Monoclinic La6BiSbSe6 from first principles

This crystal was modelled from La3BiO3 (C2/m; itself a constructed crystal) by replacing 50% of the Bi by Sb in an ordered pattern, then replacing O by Se.

Method
Structure relaxed by r2SCAN in the program VASP. Also run on that structure: the hybrid HSE06 (VASP). Relaxed separately: PBEsol (VASP).

Computing times, on virtual CPUs of a shared AMD EPYC server
Method | k-points | One run
r2SCAN (VASP) | 5×5×5 | 29 min on 16 CPUs
PBEsol (VASP) | 5×5×5 | 5 min on 16 CPUs
HSE06 (VASP) | 3×3×3 | 16 min on 16 CPUs
One run is the wall time to compute the 14-atom cell from scratch, at fixed geometry with those k-points, plus any analysis of its bands, orbitals and charges, which differs between methods.

An atom moved by 1.7 Å as the cell relaxed, so its bonds may not be those that it was built with. The cell's proportions changed by 35% as it relaxed. Spin-orbit coupling is left out of the properties listed below, though the crystal holds Bi and Sb.

Properties
Property | Method and value
Band gap (eV) | r2SCAN gives 1.11, HSE06 gives 1.34, PBEsol gives 0.76
Formation energy (eV/atom) | r2SCAN gives −1.992, PBEsol gives −1.653
Volume per atom (Å³) | r2SCAN gives 36.50, PBEsol gives 35.09
Harmonic-mean electron mass (m_e) | r2SCAN gives 0.515, PBEsol gives 0.457

In r2SCAN the gap is indirect; the conduction edge is mainly La d and La f.

Stability
At 0 K, the machine-learned potential MACE-MPA-0 finds no imaginary vibration in a supercell of 56 atoms.

Structure
The crystal is monoclinic (Cm). Its primitive cell in POSCAR format:
La6BiSbSe6
1.0
0 -4.5203 0
-7.8012 2.2602 0.9698
0.4142 2.2602 -14.5433
Se La Sb Bi
6 6 1 1
Direct
0.8752 0.9491 0.8013
0.1234 0.0486 0.1982
0.7825 0.1404 0.4246
0.2202 0.8637 0.5767
0.674 0.3101 0.0378
0.3249 0.689 0.9608
0.8727 0.1174 0.628
0.1306 0.8872 0.3739
0.8938 0.6966 0.091
0.105 0.3028 0.9073
0.7681 0.2902 0.2461
0.2291 0.7057 0.7525
0.5639 0.3887 0.739
0.4367 0.6106 0.2627